Relaxed structures: Ni6Zn2N

In Ni6Zn2N, every Ni atom was replaced by V or Co. Each began in the structure of Ni6Zn2N, and the atoms and the lattice relaxed within its symmetry.

Ni6Zn2N (P4/mmm), relaxed in PBEsol (Quantum ESPRESSO):
{"group": "P4/mmm", "cell": {"a": 3.671, "c": 7.016}, "sites": [["N", "1a", 0, 0, 0], ["Ni", "2e", 0, 0.5, 0.5], ["Ni", "2f", 0, 0.5, 0], ["Ni", "2g", 0, 0, 0.264], ["Zn", "2h", 0.5, 0.5, 0.2642]]}

Ni6Zn2N (P4/mmm), relaxed in r2SCAN-L (VASP):
{"group": "P4/mmm", "cell": {"a": 3.712, "c": 7.092}, "sites": [["N", "1a", 0, 0, 0], ["Ni", "2e", 0, 0.5, 0.5], ["Ni", "2f", 0, 0.5, 0], ["Ni", "2g", 0, 0, 0.2651], ["Zn", "2h", 0.5, 0.5, 0.2645]]}

V6Zn2N (P4/mmm), relaxed in PBEsol (Quantum ESPRESSO):
{"group": "P4/mmm", "cell": {"a": 3.966, "c": 6.932}, "sites": [["N", "1a", 0, 0, 0], ["V", "2e", 0, 0.5, 0.5], ["V", "2f", 0, 0.5, 0], ["V", "2g", 0, 0, 0.2822], ["Zn", "2h", 0.5, 0.5, 0.2514]]}

V6Zn2N (P4/mmm), relaxed in r2SCAN-L (VASP):
{"group": "P4/mmm", "cell": {"a": 4.011, "c": 7.0}, "sites": [["N", "1a", 0, 0, 0], ["V", "2e", 0, 0.5, 0.5], ["V", "2f", 0, 0.5, 0], ["V", "2g", 0, 0, 0.282], ["Zn", "2h", 0.5, 0.5, 0.2522]]}

V6Zn2N (P4/mmm), held on the lattice of Ni6Zn2N, relaxed in r2SCAN (VASP):
{"group": "P4/mmm", "cell": {"a": 3.695, "c": 7.025}, "sites": [["N", "1a", 0, 0, 0], ["V", "2e", 0, 0.5, 0.5], ["V", "2f", 0, 0.5, 0], ["V", "2g", 0, 0, 0.2788], ["Zn", "2h", 0.5, 0.5, 0.25]]}

V6Zn2N (P4/mmm), held on the lattice of Ni6Zn2N, relaxed in PBEsol (Quantum ESPRESSO):
{"group": "P4/mmm", "cell": {"a": 3.671, "c": 7.016}, "sites": [["N", "1a", 0, 0, 0], ["V", "2e", 0, 0.5, 0.5], ["V", "2f", 0, 0.5, 0], ["V", "2g", 0, 0, 0.278], ["Zn", "2h", 0.5, 0.5, 0.2497]]}

V6Zn2N (P4/mmm), held on the lattice of Ni6Zn2N, relaxed in r2SCAN-L (VASP):
{"group": "P4/mmm", "cell": {"a": 3.712, "c": 7.092}, "sites": [["N", "1a", 0, 0, 0], ["V", "2e", 0, 0.5, 0.5], ["V", "2f", 0, 0.5, 0], ["V", "2g", 0, 0, 0.2777], ["Zn", "2h", 0.5, 0.5, 0.2501]]}
